Relaxed point defects in TiReC2 (P63/mmc)

Each is one defect in a periodic cell, named by the atoms that it adds and removes. Nearby atoms may have rearranged, and its site needn't be the most stable one. Unless it was free, the lattice is the bulk crystal's, which may come from another functional.

One interstitial H atom (C12HRe6Ti6, net moment 0.4 μB), relaxed in r2SCAN with the lattice free:
25
Lattice="-4.5154 -2.607 0 4.5154 -2.607 0 0 0 10.2794" pbc="T T T"
C 0 -3.484 1.282
C -1.505 -0.877 1.265
C 1.505 -0.877 1.265
Re -2.962 -1.774 2.549
Re 2.961 -1.774 2.549
Re 0 -1.69 2.549
C 0 -3.484 3.682
C -1.505 -0.877 3.855
C 1.505 -0.877 3.855
H 0 -3.484 4.807
Ti -1.617 -2.55 5.186
Ti 1.616 -2.55 5.186
Ti 0 -0.137 5.186
C -1.485 -4.341 6.44
C 1.485 -4.341 6.44
C 0 -1.769 6.44
Re 0 -3.484 7.701
Re -1.505 -0.877 7.736
Re 1.505 -0.877 7.736
C -3.013 -1.744 8.998
C 0 -1.749 8.998
C 3.013 -1.744 8.998
Ti -1.503 -2.616 10.267
Ti 1.502 -2.616 10.267
Ti 0 -0.005 10.267
